Relaxed structures: amorphous SiO2/HfO2 with an oxide layer of 75% Cs and 25% Sc

Each slab has the added oxide between SiO2 below and HfO2 above. Learned potentials melted, quenched and relaxed it. DFT then relaxed only its middle, for up to 12 steps.

A slab (Cs6Hf24O102Sc2Si24), relaxed in r2SCAN:
158
Lattice="10.5 0 0 0 10.5 0 0 0 30" pbc="T T F"
O 5.676 0.878 5.225
O 5.989 3.707 5.357
O 4.788 8.552 5.441
O 7.83 5.786 5.632
O 5.156 6.067 5.987
Si 5.198 10.013 6.044
Si 5.959 2.256 6.107
Si 6.423 5.077 6.133
O -0.001 6.681 6.08
O 2.629 6.923 6.119
Si 4.192 7.309 6.347
O 2.158 2.069 6.501
O 1.403 4.589 6.496
Si 8.938 6.659 6.487
O 8.448 8.192 6.48
O 8.978 0.225 6.715
O 7.445 2.252 6.73
O 3.774 10.405 6.713
Si 1.363 6.176 6.82
O 10.113 2.678 7.023
O 6.44 9.789 7.065
O 4.737 2.256 7.207
Si 1.163 3.161 7.183
Si 3.377 1.341 7.297
Si 8.837 1.728 7.328
Si 8.029 9.513 7.273
O 6.666 4.734 7.727
O 4.245 7.67 7.944
O 8.926 6.031 7.998
O 1.363 6.406 8.447
O 6.693 7.176 8.568
O 1.645 3.34 8.739
Si 7.486 5.762 8.681
O 2.813 1.052 8.794
O 8.643 1.626 8.935
O 8.263 9.516 8.883
Si 5.213 7.354 9.185
O 4.882 5.734 9.347
Si 2.484 2.403 9.71
Si 8.906 0.234 9.78
O 3.807 3.294 10.086
Si 1.31 6.196 10.061
O 10.419 10.207 10.074
O 7.556 5.182 10.193
Si 4.106 4.873 10.442
O 0.448 4.915 10.611
O 0.675 7.569 10.597
O 4.993 8.028 10.619
O 2.784 5.785 10.683
O 1.564 2.368 11.038
O 8.165 0.508 11.216
Si 0.269 9.04 11.218
O 5.234 4.697 11.619
Si 6.802 5.181 11.633
Si 0.833 3.735 11.672
O 9.224 8.763 11.867
Si 5.677 7.935 12.13
O 6.552 9.279 12.126
O 6.756 6.698 12.194
O 9.949 3.211 12.275
O 1.288 9.486 12.303
Si 8.064 9.795 12.32
Cs 5.417 1.789 12.555
O 7.545 4.159 12.638
O 1.791 4.224 12.839
Si 8.874 3.547 13.424
O 4.695 7.874 13.378
Cs 1.792 1.031 13.924
O 8.069 10.17 13.885
O 8.492 2.11 14.025
Cs 10.39 7.474 14.158
Si 2.495 4.448 14.332
O 3.857 3.636 14.383
O 2.595 6.079 14.431
O 9.258 4.55 14.603
Si 8.54 0.789 15.018
Hf 3.735 7.502 15.139
O 1.411 3.96 15.445
O 9.965 0.179 15.517
Cs 6.435 4.537 15.534
O 3.477 9.325 15.914
O 7.501 1.172 16.188
O 4.945 6.671 16.387
Hf 10.239 4.383 16.475
Cs 4.321 1.813 16.642
O 10.255 6.418 16.677
O 10.024 2.407 16.928
O 2.529 7.206 17.128
Sc 0.241 0.68 17.308
O 8.47 4.235 17.818
Sc 8.177 2.208 17.888
Hf 3.339 9.036 17.896
O 2.1 0.092 18.117
O 3.224 4.028 18.122
Hf 3.965 5.865 18.061
Cs 7.331 7.957 18.175
O 9.175 0.243 18.39
O 0.579 4.636 18.372
Hf 0.682 6.71 18.379
O 5.016 10.037 18.42
O 5.71 5.056 18.594
O 6.298 2.099 19.168
O 4.279 7.54 19.263
O 9.553 6.601 19.441
O 1.714 8.417 19.421
O 1.149 2.098 19.563
O 2.292 5.994 19.56
O 8.927 2.51 19.816
Hf 2.088 3.865 19.789
Hf 9.188 4.638 19.778
Hf 5.43 0.474 20.091
Hf 5.647 3.823 20.066
Hf 2.138 0.576 20.208
O 3.84 1.785 20.199
Hf 9.124 0.656 20.346
Hf 2.88 7.548 20.69
O 7.325 10.266 20.692
O 3.882 4.487 20.807
O 7.359 4.554 20.762
O 3.743 9.676 20.803
O 0.357 10.231 20.83
O 0.398 4.464 20.855
O 2.123 0.814 22.433
O 5.623 0.817 22.434
O 9.116 0.819 22.434
O 2.124 6.064 22.433
O 5.622 6.067 22.432
O 9.115 6.067 22.433
O 2.128 3.538 22.625
O 5.628 3.54 22.63
O 9.127 3.542 22.63
O 2.128 8.788 22.626
O 5.628 8.791 22.631
O 9.126 8.792 22.63
Hf 0.378 4.654 22.917
Hf 3.877 4.655 22.917
Hf 7.376 4.657 22.92
Hf 0.378 9.904 22.917
Hf 3.879 9.905 22.918
Hf 7.376 9.908 22.922
Hf 2.128 2.068 24.017
Hf 5.627 2.07 24.02
Hf 9.126 2.071 24.019
Hf 2.128 7.318 24.015
Hf 5.628 7.318 24.019
Hf 9.126 7.321 24.018
O 0.374 0.775 24.387
O 3.878 0.775 24.39
O 7.373 0.778 24.394
O 0.38 3.216 24.443
O 3.875 3.217 24.444
O 7.378 3.22 24.445
O 0.374 6.025 24.385
O 3.877 6.024 24.388
O 7.372 6.027 24.392
O 0.38 8.466 24.443
O 3.877 8.466 24.444
O 7.379 8.469 24.446

A slab (Cs6Hf24O102Sc2Si24), relaxed in r2SCAN:
158
Lattice="10.5 0 0 0 10.5 0 0 0 30" pbc="T T F"
O 1.223 1.496 5.285
O 0.797 4.043 5.277
O 8.543 4.627 5.253
O 10.306 6.548 5.275
O 5.775 4.204 5.514
O 3.434 2.932 5.569
O 0.224 9.252 5.613
Si 10.056 5 5.758
Si 1.808 2.898 5.893
Si 1.114 0.074 6.066
Si 7.151 4.893 6.077
O 6.842 6.506 6.109
O 2.092 7.518 6.106
O 2.669 10.062 6.119
Si 0.482 7.724 6.157
O 4.549 8.046 6.415
Si 4.738 3.371 6.471
Si 3.081 8.616 6.753
Si 5.918 7.465 7.046
O 5.706 2.26 7.242
O 0.391 0.531 7.434
O 10.038 4.964 7.389
O 1.788 3.089 7.531
O 7.397 4.171 7.524
O 6.677 8.809 7.528
O 8.363 1.619 7.619
O 4.088 4.281 7.668
O 0.072 7.45 7.733
Si 7.131 2.637 8.009
Si 9.507 0.617 8.241
O 5.611 6.534 8.339
O 2.691 8.867 8.319
O 8.942 9.605 8.346
Si 2.647 4.184 8.403
O 1.87 5.605 8.393
Si 0.286 5.98 8.414
Si 7.537 9.067 8.874
O 7.171 2.601 9.611
O 7.47 7.649 9.731
O 9.568 1.198 9.778
O 10.088 5.677 9.816
O 6.785 10.14 9.829
O 2.814 3.802 9.941
Si 5.792 7.065 9.869
Si 2.986 8.64 9.92
O 4.577 8.057 10.132
Si 8.409 2.085 10.54
O 3.006 10.195 10.458
O 1.928 7.779 10.669
O 4.998 1.267 11.077
O 9.144 3.373 11.113
Si 9.94 4.78 11.151
O 6.333 6.288 11.215
Si 6.325 0.319 11.259
Si 3.471 0.809 11.523
Si 2.418 3.636 11.526
Si 7.846 6.965 11.543
O 2.34 1.974 11.603
O 7.661 1.206 11.682
O 0.881 4.347 11.736
O 8.851 5.732 11.929
Cs 0.297 9.608 12.068
O 8.234 8.272 12.241
O 5.926 9.751 12.386
O 3.373 4.222 12.604
O 3.545 0.132 13.006
Cs 2.771 6.937 13.419
Si 5.012 10.253 13.702
Cs 5.902 3.963 13.975
O 5.714 0.964 14.398
O 4.706 8.918 14.58
Cs 8.243 9.807 14.943
Cs 0.413 4.062 15.012
O 0.643 7.003 15.305
O 6.551 7.449 15.79
Si 5.164 8.253 16.029
Cs 3.796 1.759 16.427
O 3.998 7.136 16.365
O 4.971 4.655 16.928
O 9.168 5.494 17.058
Hf 0.277 6.803 17.136
O 5.313 9.448 17.08
O 2.222 5.303 17.157
Si 3.797 5.741 17.215
Sc 7.717 6.916 17.296
O 9.251 8.265 17.338
O 0.178 3.069 18.743
O 0.975 8.017 18.669
O 7.277 3.166 18.79
O 4.078 5.919 18.833
O 7.154 8.267 18.831
O 0.265 0.127 18.912
O 7.343 0.307 18.853
O 7.232 5.691 18.883
O 3.682 0.456 18.953
O 3.728 3.284 18.961
O 0.245 5.597 19.031
O 3.755 8.458 19.041
Hf 8.954 9.545 19.074
Sc 1.884 4.249 19.229
Hf 5.545 4.288 19.152
Hf 9.03 4.316 19.167
Hf 5.488 9.564 19.172
Hf 2.101 9.571 19.403
Hf 0.219 1.682 20.366
Hf 7.279 1.705 20.38
Hf 3.731 1.825 20.449
O 9.152 8.063 20.415
Hf 0.433 6.964 20.49
Hf 3.815 7.05 20.519
Hf 7.264 6.961 20.492
O 5.553 2.849 20.621
O 9.012 2.837 20.628
O 1.91 2.818 20.657
O 5.57 8.135 20.735
O 5.548 0.342 20.831
O 9.005 0.287 20.847
O 2.118 5.618 20.834
O 1.987 0.361 20.938
O 8.961 5.542 20.874
O 5.553 5.558 20.868
O 2.049 8.195 20.922
O 0.274 1.469 22.56
O 3.781 1.466 22.555
O 7.286 1.466 22.555
O 0.284 6.722 22.569
O 3.79 6.721 22.561
O 7.285 6.719 22.564
O 3.784 4.193 22.746
O 0.281 4.196 22.758
O 7.284 4.191 22.755
O 0.279 9.441 22.761
O 3.78 9.441 22.754
O 7.284 9.438 22.757
Hf 2.03 0.058 23.044
Hf 5.533 0.055 23.038
Hf 9.03 0.058 23.045
Hf 2.035 5.311 23.045
Hf 5.534 5.31 23.043
Hf 9.032 5.311 23.051
Hf 0.28 2.723 24.145
Hf 3.782 2.723 24.137
Hf 7.281 2.719 24.142
Hf 3.783 7.972 24.148
Hf 0.281 7.974 24.154
Hf 7.282 7.971 24.151
O 2.03 1.431 24.512
O 5.533 1.427 24.507
O 9.028 1.428 24.518
O 2.04 6.68 24.519
O 5.533 6.677 24.52
O 9.031 6.679 24.526
O 2.035 3.871 24.567
O 5.529 3.869 24.568
O 9.03 3.87 24.575
O 2.031 9.123 24.575
O 5.532 9.12 24.571
O 9.03 9.122 24.579

A slab (Cs6Hf24O102Sc2Si24), relaxed in r2SCAN:
158
Lattice="10.5 0 0 0 10.5 0 0 0 30" pbc="T T F"
O 4.267 8.167 5.208
O 4.216 2.88 5.336
O 5.078 5.465 5.261
O 3.462 0.288 5.451
O 9.48 2.924 5.648
O 1.594 2.156 5.73
O 6.843 3.628 5.7
O 1.657 8.867 5.847
Si 5.203 6.975 5.887
Si 3.172 1.799 6.007
Si 5.261 3.991 5.961
O 6.788 7.422 5.989
Si 3.259 9.254 5.958
O 10.28 0.239 6.083
O 8.656 5.58 6.17
O 9.494 8.159 6.219
Si 0.085 1.847 6.279
Si 8.335 3.964 6.275
Si 0.212 9.227 6.57
Si 8.275 7.118 6.651
O 4.516 6.729 7.327
O 3.715 9.208 7.528
O 3.427 1.845 7.618
O 4.916 3.97 7.573
O 0.013 2.103 7.881
O 8.313 3.641 7.855
O 0.502 9.185 8.189
O 8.092 7.309 8.271
Si 3.869 7.798 8.326
Si 4.4 2.756 8.547
Si 9.313 2.744 8.749
O 2.362 7.375 8.754
O 5.733 1.923 8.942
O 8.333 1.505 9.273
Si 1.089 8.201 9.306
O 10.395 7.189 9.708
O 4.645 7.873 9.743
O 3.55 3.353 9.78
Si 8.755 7.318 9.762
Si 6.926 1.823 10.006
O 10.121 3.293 10.049
O 2.837 0.983 10.626
O 8.321 5.988 10.593
O 8.312 8.637 10.582
O 1.494 9.114 10.581
O 7.29 3.201 10.826
Si 3.094 2.525 11.091
O 6.289 0.872 11.151
Si 1.749 0.003 11.339
Si 5.006 7.567 11.31
O 0.366 0.904 11.363
Si 0.141 2.518 11.381
O 5.861 6.168 11.388
O 1.665 3.101 11.714
O 5.979 8.756 11.803
Si 7.375 6.065 11.938
O 4.368 2.565 12.094
Si 7.603 8.847 12.106
O 3.7 7.434 12.282
Si 7.842 3.25 12.357
Si 5.59 1.496 12.478
O 9.437 2.814 12.47
O 7.901 7.339 12.782
O 2.291 10.168 12.811
O 7.738 4.772 12.857
Cs 0.464 6.494 12.939
O 8.136 10.004 12.991
O 6.788 2.354 13.236
O 4.871 0.451 13.417
Si 3.933 7.31 13.97
Si 3.442 10.337 14.002
O 5.222 6.476 14.264
O 3.951 8.891 14.492
Cs 10.215 0.647 14.598
O 2.599 6.833 14.789
Cs 4.045 3.65 14.987
O 2.858 0.81 15.076
Cs 6.187 0.066 16.327
O 1.383 2.782 16.356
Cs 6.803 5.871 16.477
O 1.608 9.333 16.593
Hf 2.677 7.734 16.764
Sc 2.17 0.868 17.067
O 3.225 5.624 17.284
O 0.204 5.813 17.301
O 3.984 1.816 17.433
Hf 1.545 4.356 17.435
O 4.317 8.578 17.35
Cs 9.45 9.064 17.628
O 0.479 0.93 18.583
O 8.086 0.796 18.757
O 8.155 6.947 18.791
O 0.307 3.713 18.905
O 8.303 3.811 18.922
O 2.551 7.488 18.925
O 2.834 0.163 18.981
Sc 9.495 5.502 18.99
O 2.852 3.829 19.09
O 6.367 9.141 19.176
Hf 9.471 2.109 19.334
Hf 3.91 5.712 19.277
Hf 4.091 1.9 19.384
O 5.627 4.825 19.364
Hf 4.281 9.024 19.371
O 5.941 2.291 19.897
O 5.021 7.249 20.108
O 4.907 0.211 20.294
O 0.334 9.098 20.322
Hf 1.395 0.301 20.443
Hf 6.936 0.338 20.361
O 0.386 5.764 20.438
Hf 7.08 7.514 20.352
Hf 7.012 3.89 20.47
Hf 1.459 3.823 20.635
Hf 1.42 7.515 20.639
O 0.307 2.075 20.89
O 2.823 2.139 21
O 8.179 2.118 21.022
O 2.873 5.582 21.011
O 7.976 5.649 21.018
O 2.856 9.068 21.041
O 8.009 9.161 21.068
O 1.644 0.383 22.671
O 6.894 0.38 22.672
O 1.644 3.88 22.673
O 6.892 3.882 22.673
O 1.644 7.382 22.67
O 6.894 7.377 22.67
O 4.172 0.382 22.872
O 9.424 0.378 22.871
O 4.172 3.884 22.871
O 9.422 3.876 22.872
O 4.173 7.382 22.869
O 9.423 7.379 22.869
Hf 3.062 2.133 23.156
Hf 8.311 2.127 23.157
Hf 3.061 5.633 23.156
Hf 8.312 5.628 23.155
Hf 3.061 9.131 23.156
Hf 8.312 9.13 23.156
Hf 0.4 0.377 24.259
Hf 5.647 0.38 24.258
Hf 0.398 3.876 24.258
Hf 5.646 3.882 24.259
Hf 0.397 7.378 24.257
Hf 5.649 7.38 24.257
O 1.695 2.129 24.629
O 6.942 2.129 24.628
O 1.696 5.631 24.63
O 6.946 5.633 24.63
O 1.695 9.129 24.629
O 6.944 9.133 24.627
O 4.501 2.134 24.684
O 9.754 2.127 24.683
O 4.504 5.634 24.683
O 9.755 5.628 24.681
O 4.503 9.13 24.683
O 9.754 9.128 24.683

A slab (Cs6Hf24O102Sc2Si24), relaxed in r2SCAN:
158
Lattice="10.5 0 0 0 10.5 0 0 0 30" pbc="T T F"
O 6.141 0.869 5.249
O 5.346 5.989 5.427
O 4.824 8.987 5.37
O 8.602 1.873 5.536
O 6.362 3.542 5.475
O 3.577 0.885 5.869
Si 7.016 2.098 5.876
Si 4.957 0.007 5.977
O 0.947 1.643 6.01
O 10.083 3.88 5.999
Si 5.143 7.518 6.037
O 1.465 5.712 6.103
O 9.335 6.486 6.06
Si 9.977 2.309 6.345
Si 5.979 4.816 6.405
O 6.708 7.78 6.517
Si 10.425 5.354 6.555
Si 2.174 0.802 6.69
O 1.809 9.721 6.661
Si 7.979 6.825 6.935
O 3.753 7.246 6.9
O 7.331 5.355 7.124
Si 2.366 6.455 7.254
O 6.782 2.084 7.488
O 5.356 10.391 7.574
O 5.014 4.557 7.686
O 1.222 7.476 7.799
O 9.706 1.882 7.891
Si 1.21 9.049 8.009
O 10.347 5.186 8.17
Si 6.513 0.741 8.345
O 2.41 1.189 8.286
O 8.545 7.534 8.255
O 10.334 9.829 8.284
O 2.702 5.34 8.381
O 7.905 10.429 8.364
Si 9.359 0.531 8.725
Si 4.13 4.897 9.002
O 2.251 9.289 9.191
Si 2.444 0.299 9.696
Si 0.076 5.564 9.796
Si 8.467 7.538 9.842
O 6.194 1.132 9.86
O 4.117 3.553 9.916
Cs 7.584 3.671 9.979
O 4.627 6.083 10.019
O 9.287 1.009 10.271
O 9.044 6.069 10.264
O 1.042 6.746 10.314
O 6.955 7.864 10.326
O 3.847 0.363 10.416
O 9.39 8.67 10.515
O 1.285 0.855 10.634
O 0.423 4.185 10.555
Si 5.226 0.7 11.096
Si 10.418 0.954 11.467
Si 4.035 3.351 11.561
Si 4.368 6.216 11.666
Si 1.568 7.517 11.723
Si 6.54 8.403 11.816
O 2.103 8.973 11.787
O 5.898 9.914 11.83
O 2.498 3.154 11.937
O 4.991 2.067 11.958
Si 0.936 3.667 12.067
O 2.846 6.481 12.073
O 4.731 4.692 12.197
Si 9.529 8.72 12.152
O 10.475 2.337 12.274
O 5.442 7.294 12.294
O 9.972 10.255 12.477
O 0.08 7.584 12.604
O 7.957 8.428 12.668
O 0.722 4.733 13.176
Cs 8.048 4.854 13.452
Cs 1.97 9.601 14.935
Hf 0.954 5.046 15.329
O 1.616 3.059 15.486
O 7.264 3.537 15.561
O 1.738 6.829 15.594
O 9.563 5.239 15.719
Cs 8.357 8.116 16.273
Cs 4.585 5.12 16.434
Cs 5.733 1.05 16.814
Hf 8.268 4.24 17.027
O 0.115 1.132 17.33
O 1.487 4.871 17.264
Hf 1.458 2.809 17.445
O 7.156 5.759 17.571
Sc 1.583 6.874 17.732
O 2.688 1.106 17.772
O 0.171 8.416 17.834
O 2.704 8.719 17.855
O 7.396 2.836 18.201
O 10.053 3.41 18.308
Hf 1.199 10.158 18.255
O 6.578 8.225 18.416
O 3.212 3.363 18.628
Sc 9.114 1.357 18.885
O 3.27 6.434 18.946
O 7.481 0.286 18.951
O 10.197 6.268 19.053
Hf 6.787 6.46 19.442
O 10.09 10.18 19.532
O 4.708 10.16 19.686
Hf 3.299 1.405 19.766
O 5.468 4.94 19.778
Hf 3.379 8.462 19.787
Hf 10.148 8.15 19.874
Hf 6.786 3.355 20.009
Hf 6.54 9.442 19.96
O 2.216 10.201 19.957
Hf 10.13 4.477 20.054
Hf 3.308 4.741 20.057
O 8.106 5.007 20.078
O 1.648 2.255 20.447
O 8.226 7.775 20.43
O 5.055 2.319 20.463
O 8.626 2.474 20.514
O 1.462 4.993 20.485
O 5.207 7.627 20.485
O 1.53 7.763 20.471
O 3.278 3.668 22.101
O 6.786 3.665 22.1
O 10.284 3.666 22.103
O 3.278 8.918 22.098
O 6.786 8.916 22.096
O 10.283 8.915 22.098
O 3.286 1.143 22.292
O 6.787 1.14 22.294
O 10.287 1.139 22.293
O 3.286 6.391 22.293
O 6.788 6.389 22.288
O 10.289 6.387 22.294
Hf 1.536 2.26 22.586
Hf 5.037 2.257 22.584
Hf 8.538 2.257 22.586
Hf 1.536 7.508 22.584
Hf 5.038 7.507 22.579
Hf 8.539 7.506 22.581
Hf 3.286 4.925 23.684
Hf 6.788 4.923 23.681
Hf 10.287 4.922 23.687
Hf 3.286 10.174 23.682
Hf 6.787 10.17 23.681
Hf 10.286 10.171 23.683
O 5.037 8.881 24.047
O 1.538 0.824 24.112
O 5.037 0.821 24.111
O 8.537 0.82 24.112
O 1.536 3.632 24.058
O 5.036 3.633 24.052
O 8.537 3.63 24.056
O 1.539 6.074 24.114
O 5.04 6.073 24.108
O 8.536 6.073 24.11
O 1.534 8.882 24.054
O 8.536 8.879 24.05

A slab (Cs6Hf24O102Sc2Si24), relaxed in r2SCAN:
158
Lattice="10.5 0 0 0 10.5 0 0 0 30" pbc="T T F"
O 1.266 4.502 5.226
O 0.423 7.21 5.335
O 9.204 5.132 5.403
O 2.024 1.841 5.552
O 6.231 4.824 5.591
O 1.295 9.807 5.62
O 7.524 7.031 5.66
O 6.347 9.361 5.741
Si 0.225 5.643 5.791
O 9.134 9.117 5.774
O 3.734 3.728 5.935
Si 7.704 5.474 5.998
Si 2.143 3.384 6.055
Si 0.193 8.676 6.06
O 3.873 10.435 6.143
Si 7.675 8.526 6.221
Si 2.305 0.413 6.285
Si 4.957 4.532 6.62
Si 5.14 9.681 6.816
O 4.251 5.845 7.258
O 0.579 5.734 7.385
O 7.866 5.01 7.546
O 1.551 3.405 7.597
O 4.654 8.32 7.556
O 0.396 8.59 7.651
O 5.615 3.677 7.837
O 7.579 8.41 7.847
O 2.048 0.667 7.869
O 5.914 10.472 8.018
O 7.849 2.363 8.286
Si 4.088 7.032 8.346
Si 7.139 3.821 8.366
Si 1.022 4.642 8.509
O 2.556 7.418 8.696
Si 7.001 9.549 8.841
Si 1.189 8.236 8.999
O 10.315 1.425 9.227
O 8.283 10.43 9.22
Si 1.297 0.716 9.3
Si 8.694 1.47 9.388
O 10.288 4.242 9.536
O 2.178 5.115 9.532
O 4.942 6.818 9.668
O 6.986 4.421 9.85
O 1.155 9.659 9.764
O 0.632 7.203 10.133
O 6.55 8.774 10.181
O 2.212 1.37 10.434
Si 1.833 6.183 10.79
O 8.122 1.822 10.869
Si 5.579 7.658 10.897
Si 10.105 4.591 11.142
Si 7.319 5.164 11.222
O 8.856 5.659 11.247
O 6.43 6.452 11.641
O 3.041 6.727 11.577
O 0.896 5.264 11.784
Si 2.669 1.04 11.993
O 4.857 8.544 12.001
O 4.335 0.733 12.063
O 9.7 3.341 12.076
Cs 9.789 9.286 12.158
Si 8.233 2.674 12.253
O 7.165 3.943 12.313
O 2.416 9.902 12.41
Si 4.043 9.739 12.727
Cs 3.957 4.231 12.871
O 2.135 2.107 12.979
O 8.054 1.749 13.537
O 4.304 9.617 14.303
Cs 7.461 5.801 14.848
O 6.502 0.35 15.09
Si 7.416 1.678 15.094
O 6.559 3.008 15.408
Si 5.462 9.645 15.528
O 6.227 8.248 15.601
Cs 2.802 2.141 15.875
O 8.644 1.548 16.128
Cs 3.331 7.216 16.264
O 0.486 3.515 16.497
Cs 8.835 8.802 16.645
O 4.601 9.958 16.857
O 4.976 4.94 17.296
Hf 9.562 2.882 17.446
Hf 6.239 3.44 17.427
O 8.195 4.484 17.391
O 5.058 1.926 17.703
Hf 4.583 0.302 18.741
O 7.447 2.229 18.839
O 10.117 1.446 18.947
O 2.78 1.353 19.026
O 2.798 6.595 19.044
O 10.061 6.56 19.053
O 2.869 9.373 19.086
O 10.077 4.035 19.196
O 2.818 4.062 19.239
O 9.998 9.437 19.176
O 6.482 9.839 19.19
O 6.431 4.501 19.35
Sc 4.472 5.305 19.279
Hf 8.375 5.277 19.34
Hf 1.238 0.152 19.596
Sc 8.284 0.358 19.595
Hf 1.242 5.433 19.622
O 7.912 7.064 20.177
O 4.949 7.058 20.262
O 4.944 1.635 20.42
Hf 3.094 2.689 20.64
Hf 3.042 8.033 20.581
Hf 9.914 8.028 20.603
Hf 6.545 2.87 20.669
Hf 6.386 8.419 20.69
Hf 10.035 2.709 20.782
O 1.239 1.581 21.019
O 1.204 6.907 20.978
O 8.291 1.627 21.104
O 4.684 4.079 21.138
O 8.345 4.227 21.101
O 1.214 9.376 21.143
O 1.166 4.134 21.198
O 4.627 9.399 21.179
O 8.269 9.389 21.165
O 2.979 2.98 22.803
O 6.483 2.972 22.807
O 9.979 2.975 22.804
O 2.974 8.226 22.803
O 6.481 8.223 22.809
O 9.971 8.226 22.807
O 6.48 0.247 23.012
O 2.98 0.251 23.005
O 9.978 0.251 23.007
O 2.978 5.503 22.989
O 6.477 5.497 22.997
O 9.975 5.5 22.993
Hf 1.226 4.386 23.282
Hf 4.725 4.383 23.287
Hf 8.227 4.381 23.287
Hf 1.227 9.636 23.293
Hf 4.728 9.636 23.299
Hf 8.229 9.634 23.3
Hf 2.98 1.722 24.389
Hf 6.481 1.719 24.394
Hf 9.981 1.722 24.391
Hf 2.976 6.967 24.383
Hf 6.478 6.964 24.387
Hf 9.976 6.965 24.386
O 1.231 0.57 24.82
O 4.729 0.57 24.826
O 8.231 0.568 24.828
O 1.229 3.011 24.755
O 4.727 3.01 24.759
O 8.232 3.009 24.762
O 1.227 5.815 24.809
O 4.724 5.815 24.813
O 8.226 5.813 24.814
O 1.222 8.256 24.758
O 4.722 8.255 24.761
O 8.225 8.253 24.767

A slab (Cs6Hf24O102Sc2Si24), relaxed in r2SCAN:
158
Lattice="10.5 0 0 0 10.5 0 0 0 30" pbc="T T F"
O 4.432 2.27 5.087
O 1.666 3.479 5.204
O 6.175 0.134 5.372
O 9.395 3.806 5.431
O 7.003 2.709 5.505
Si 5.783 1.675 5.814
Si 3.135 2.977 5.82
O 8.606 9.774 5.756
O 7.207 5.324 6.047
O 6.801 7.912 6.029
O 0.163 8.031 6.079
Si 0.353 3.848 6.155
Si 7.929 3.869 6.157
Si 7.053 9.508 6.198
O 0.58 0.2 6.312
O 3.737 4.37 6.385
O 2.503 6.864 6.531
Si 10.016 9.482 6.495
O 2.725 1.775 6.825
O 0.433 5.36 6.772
Si 6.63 6.561 6.934
Si 0.928 6.899 6.985
Si 3.577 5.791 7.131
O 5.041 6.431 7.222
Si 1.262 1.297 7.315
O 0.365 2.667 7.302
O 5.627 1.62 7.448
O 8.175 3.65 7.744
O 6.676 9.743 7.771
O 9.646 9.429 8.063
O 7.392 6.573 8.378
Si 6.426 0.661 8.506
O 0.65 7.372 8.54
O 2.892 5.455 8.562
O 1.536 0.612 8.744
O 7.923 1.244 8.769
Si 8.238 2.782 9.092
Si 10.139 8.464 9.262
O 5.572 0.505 9.817
O 9.628 2.956 9.935
Si 7.907 6.524 9.937
Si 3.401 5.849 10.029
O 8.879 7.818 10.044
O 7.011 3.188 10.117
Si 1.521 0.018 10.239
O 3.923 7.39 10.182
O 2.919 9.739 10.346
O 8.873 5.3 10.396
O 0.351 9.398 10.371
O 4.677 4.965 10.47
O 2.172 5.43 10.965
O 6.718 6.47 11.058
Si 9.475 4.015 11.18
Si 3.716 8.649 11.202
Si 5.276 0.561 11.396
O 1.423 1.132 11.405
O 4.017 1.512 11.642
Si 6.967 2.931 11.729
Si 5.573 5.495 11.715
O 5.022 9.485 11.777
O 6.528 1.401 12.086
O 8.485 3.235 12.24
O 0.177 4.427 12.153
Si 1.77 4.668 12.324
O 6.102 4.119 12.416
O 2.857 8.063 12.432
Si 2.617 1.615 12.474
O 2.422 3.243 12.657
O 4.701 6.263 12.847
O 2.164 5.694 13.518
Si 3.309 6.9 13.508
O 2.601 0.82 13.823
Cs 10.223 1.543 14.612
O 3.376 7.56 14.919
Sc 3.05 9.606 15.34
O 4.786 10.425 15.748
O 1.046 9.884 15.819
Cs 4.154 2.726 15.918
Cs 0.508 6.934 16.142
Cs 8.246 9.845 17.215
O 3.071 9.213 17.318
Cs 7.329 4.33 17.377
Hf 4.849 10.221 17.771
Hf 1.286 10.255 17.813
O 10.397 1.274 17.934
O 3.003 1.142 17.96
O 6.147 1.415 17.98
Cs 3.272 6.669 18.37
O 5.752 8.573 18.409
O 0.476 8.519 18.565
O 5.492 5.584 19.433
O 8.291 3.028 19.542
O 0.853 5.732 19.453
O 8.402 5.855 19.56
O 8.358 8.387 19.639
O 4.758 0.309 19.802
O 1.331 0.353 19.831
O 8.299 0.568 19.801
Sc 6.691 7.192 19.822
Hf 3.06 1.672 19.902
Hf 10.025 1.823 19.942
Hf 9.993 7.17 19.918
Hf 6.568 1.808 19.984
O 1.573 2.985 20.031
O 4.576 2.957 20.057
Hf 8.317 4.502 21.147
Hf 1.188 4.667 21.11
Hf 5.034 4.668 21.13
O 3.061 8.572 21.052
Hf 8.292 9.687 21.232
O 10.019 3.392 21.329
O 6.436 8.56 21.308
O 6.64 3.353 21.386
O 10.2 8.553 21.396
Hf 1.391 9.622 21.376
Hf 4.759 9.601 21.369
O 3.098 5.351 21.528
O 3.063 0.645 21.744
O 6.559 0.58 21.693
O 10.059 0.612 21.681
O 6.654 5.907 21.709
O 10.049 5.935 21.686
O 1.332 4.7 23.356
O 4.831 4.703 23.354
O 8.341 4.701 23.356
O 8.341 9.95 23.356
O 1.333 9.95 23.355
O 4.834 9.954 23.355
O 4.829 1.981 23.548
O 1.333 1.978 23.551
O 8.33 1.978 23.553
O 1.329 7.228 23.555
O 4.829 7.23 23.552
O 8.326 7.227 23.554
Hf 3.08 0.867 23.839
Hf 6.579 0.868 23.84
Hf 10.081 0.865 23.839
Hf 3.078 6.117 23.84
Hf 6.577 6.117 23.842
Hf 10.078 6.115 23.842
Hf 1.332 3.452 24.94
Hf 4.83 3.453 24.939
Hf 8.333 3.452 24.94
Hf 1.33 8.702 24.941
Hf 4.83 8.703 24.94
Hf 8.33 8.701 24.941
O 3.08 4.748 25.313
O 6.581 4.746 25.311
O 10.082 4.746 25.315
O 3.079 9.997 25.311
O 6.582 9.997 25.31
O 10.082 9.995 25.313
O 3.082 2.306 25.365
O 6.578 2.307 25.364
O 10.082 2.306 25.363
O 3.08 7.557 25.366
O 6.576 7.556 25.368
O 10.077 7.555 25.365
